Relaxed crystal structures

Ag2S (P21/c), relaxed in PBEsol:
{"group": "P2_1/c", "cell": {"a": 4.262, "b": 7.096, "c": 9.409, "beta": 128.61}, "sites": [["Ag", "4e", 0.1119, 0.0015, 0.3101], ["Ag", "4e", 0.7413, 0.3079, 0.4428], ["S", "4e", 0.5326, 0.2109, 0.1408]]}

AgAuTe (Cmcm), relaxed in r2SCAN+rVV10:
{"group": "Cmcm", "cell": {"a": 5.618, "b": 6.87, "c": 7.66}, "sites": [["Au", "4a", 0, 0, 0], ["Ag", "4c", 0, 0.3103, 0.25], ["Te", "4c", 0, 0.7405, 0.25]]}

Ag2Te (P21/c), relaxed in r2SCAN+rVV10:
{"group": "P2_1/c", "cell": {"a": 4.521, "b": 7.265, "c": 10.859, "beta": 129.1}, "sites": [["Ag", "4e", 0.0937, -0.0106, 0.3934], ["Ag", "4e", 0.6963, 0.3753, 0.4608], ["Te", "4e", 0.5107, 0.2428, 0.1599]]}

Ag2Te (P21/c), relaxed in r2SCAN+rVV10:
{"group": "P2_1/c", "cell": {"a": 7.91, "b": 4.901, "c": 7.868, "beta": 110.12}, "sites": [["Ag", "4e", 0.2026, 0.0743, 0.0543], ["Ag", "4e", 0.0697, 0.9266, 0.3504], ["Te", "4e", 0.3017, -0.0614, 0.7488]]}

Ag4TeS (P21), relaxed in r2SCAN+rVV10:
{"group": "P2_1", "cell": {"a": 4.396, "b": 6.932, "c": 10.274, "beta": 127.05}, "sites": [["Ag", "2a", 0.1094, 0.01, 0.0866], ["Ag", "2a", 0.9263, -0.0226, 0.336], ["Ag", "2a", 0.657, 0.3398, 0.1704], ["Ag", "2a", 0.2397, 0.6354, 0.2746], ["S", "2a", 0.5173, 0.2221, 0.9026], ["Te", "2a", 0.4938, 0.7501, 0.6066]]}

AgAuTe (P21/c), relaxed in r2SCAN+rVV10:
{"group": "P2_1/c", "cell": {"a": 7.49, "b": 4.724, "c": 7.873, "beta": 90.09}, "sites": [["Au", "4e", 0.2168, 0.0748, 0.9967], ["Ag", "4e", 0.0688, 0.9314, 0.3324], ["Te", "4e", 0.3107, 0.95, 0.6677]]}

Ag3AuTe2 (P-1), relaxed in r2SCAN+rVV10:
{"group": "P-1", "cell": {"a": 7.378, "b": 4.887, "c": 7.842, "alpha": 91.99, "beta": 91.24, "gamma": 87.18}, "sites": [["Ag", "2i", 0.2111, 0.0796, 0.9976], ["Ag", "2i", 0.2054, 0.4051, 0.4878], ["Au", "2i", 0.0453, 0.9122, 0.3205], ["Ag", "2i", 0.0775, 0.5779, 0.8367], ["Te", "2i", 0.3134, 0.9208, 0.6592], ["Te", "2i", 0.3061, 0.5722, 0.1627]]}

Ag3AuTe2 (Pc), relaxed in r2SCAN+rVV10:
{"group": "Pc", "cell": {"a": 7.388, "b": 4.945, "c": 7.954, "beta": 88.02}, "sites": [["Ag", "2a", 0.208, 0.9195, 0.993], ["Ag", "2a", 0.7643, 0.6775, -0.0041], ["Au", "2a", 0.0029, 0.6763, 0.2866], ["Ag", "2a", 0.8965, 0.8175, 0.6409], ["Te", "2a", 0.2748, 0.6524, 0.7017], ["Te", "2a", 0.6582, 0.8256, 0.3522]]}

AgAuTe (Pc), relaxed in r2SCAN+rVV10:
{"group": "Pc", "cell": {"a": 7.512, "b": 4.992, "c": 7.864, "beta": 86.03}, "sites": [["Au", "2a", 0.208, 0.9877, 0.993], ["Ag", "2a", 0.7489, 0.6782, -0.0053], ["Au", "2a", -0.0148, 0.6659, 0.2815], ["Ag", "2a", 0.8737, 0.8198, 0.6395], ["Te", "2a", 0.2594, 0.6623, 0.7345], ["Te", "2a", 0.6456, 0.8232, 0.3483]]}

Ag3AuTe2 (Pc), relaxed in r2SCAN+rVV10:
{"group": "Pc", "cell": {"a": 7.679, "b": 5.003, "c": 7.942, "beta": 104.98}, "sites": [["Ag", "2a", 0.215, 0.9389, 0.055], ["Ag", "2a", 0.7702, 0.6742, 0.9309], ["Au", "2a", 0.0077, 0.6757, 0.2872], ["Ag", "2a", 0.9003, 0.817, 0.6146], ["Te", "2a", 0.2776, 0.6542, 0.7904], ["Te", "2a", 0.6672, 0.83, 0.2585]]}

Ag2Te (P21/c), relaxed in PBEsol:
{"group": "P2_1/c", "cell": {"a": 7.32, "b": 4.843, "c": 7.748, "beta": 92.46}, "sites": [["Ag", "4e", 0.2021, 0.0745, 0.9915], ["Ag", "4e", 0.0687, 0.9273, 0.3294], ["Te", "4e", 0.3077, 0.9368, 0.6558]]}

Ag2Te (P21/c), relaxed in PBEsol:
{"group": "P2_1/c", "cell": {"a": 8.161, "b": 4.401, "c": 8.996, "beta": 125.86}, "sites": [["Ag", "4e", 0.0345, 0.1219, 0.3759], ["Ag", "4e", 0.331, 0.8607, 0.986], ["Te", "4e", 0.2763, 0.1415, 0.2422]]}
